Relaxed crystal structures

Y4Co3IO14 (R-3m), relaxed in r2SCAN+U:
{"group": "R-3m", "cell": {"a": 6.966, "c": 18.343}, "sites": [["I", "3a", 0, 0, 0], ["Y", "3b", 0, 0, 0.5], ["Y", "9e", 0.5, 0, 0], ["Co", "9d", 0.5, 0, 0.5], ["O", "6c", 0, 0, 0.3763], ["O", "18h", 0.5304, 0.4696, 0.1349], ["O", "18h", 0.1323, 0.8677, 0.9468]]}

Y4Co3TiO14 (R-3m), relaxed in r2SCAN+U:
{"group": "R-3m", "cell": {"a": 6.981, "c": 17.238}, "sites": [["Ti", "3a", 0, 0, 0], ["Y", "3b", 0, 0, 0.5], ["Y", "9e", 0.5, 0, 0], ["Co", "9d", 0.5, 0, 0.5], ["O", "6c", 0, 0, 0.3756], ["O", "18h", 0.531, 0.469, 0.1429], ["O", "18h", 0.1387, 0.8613, 0.9413]]}

ZnCo3Sb4O14 (P63), relaxed in r2SCAN+U:
{"group": "P6_3", "cell": {"a": 8.02, "c": 10.136}, "sites": [["Zn", "2a", 0, 0, 0.8292], ["Co", "6c", 0.7373, 0.7873, 0.075], ["Sb", "2b", "1/3", "2/3", 0.8672], ["Sb", "6c", 0.4603, 0.3705, 0.8782], ["O", "2a", 0, 0, 0.0232], ["O", "2b", "1/3", "2/3", 0.2798], ["O", "6c", 0.4455, 0.1515, 0.9809], ["O", "6c", 0.3027, 0.4457, 0.9888], ["O", "6c", 0.4954, 0.5897, 0.7719], ["O", "6c", 0.2534, 0.1926, 0.7646]]}

La4Co3IO14 (P1), relaxed in r2SCAN+U:
{"group": "P1", "cell": {"a": 7.382, "b": 7.39, "c": 7.522, "alpha": 119.47, "beta": 90.04, "gamma": 119.91}, "sites": [["La", "1a", 0.979, 0.938, 0.931], ["La", "1a", 0.9869, 0.9302, 0.4265], ["La", "1a", 0.4801, 0.4443, 0.9421], ["La", "1a", 0.9699, 0.4233, 0.9061], ["Co", "1a", 0.4711, 0.9268, 0.4235], ["Co", "1a", 0.4801, 0.4301, 0.4302], ["Co", "1a", 0.9805, 0.4348, 0.4258], ["I", "1a", 0.4781, 0.9336, 0.9265], ["O", "1a", 0.1057, 0.1839, 0.8028], ["O", "1a", 0.1301, 0.6513, 0.3338], ["O", "1a", 0.1711, 0.2709, 0.3343], ["O", "1a", 0.1749, 0.7105, 0.7613], ["O", "1a", 0.4109, 0.1738, 0.5188], ["O", "1a", 0.4176, 0.1758, 0.0923], ["O", "1a", 0.3956, 0.7919, 0.089], ["O", "1a", 0.5538, 0.6955, 0.3333], ["O", "1a", 0.5541, 0.0708, 0.7611], ["O", "1a", 0.54, 0.6904, 0.7648], ["O", "1a", 0.782, 0.1595, 0.0901], ["O", "1a", 0.7917, 0.5954, 0.5196], ["O", "1a", 0.8371, 0.2154, 0.5186], ["O", "1a", 0.855, 0.6825, 0.0501]]}

Y4Co3MnO14 (R-3m), relaxed in r2SCAN+U:
{"group": "R-3m", "cell": {"a": 6.946, "c": 17.168}, "sites": [["Mn", "3a", 0, 0, 0], ["Y", "3b", 0, 0, 0.5], ["Y", "9e", 0.5, 0, 0], ["Co", "9d", 0.5, 0, 0.5], ["O", "6c", 0, 0, 0.3758], ["O", "18h", 0.5319, 0.4681, 0.1415], ["O", "18h", 0.1363, 0.8637, 0.9425]]}

Y4Co3MnO14 (R-3m), relaxed in r2SCANh:
{"group": "R-3m", "cell": {"a": 6.909, "c": 17.107}, "sites": [["Mn", "3a", 0, 0, 0], ["Y", "3b", 0, 0, 0.5], ["Y", "9e", 0.5, 0, 0], ["Co", "9d", 0.5, 0, 0.5], ["O", "6c", 0, 0, 0.376], ["O", "18h", 0.5327, 0.4673, 0.1419], ["O", "18h", 0.1358, 0.8642, 0.9421]]}
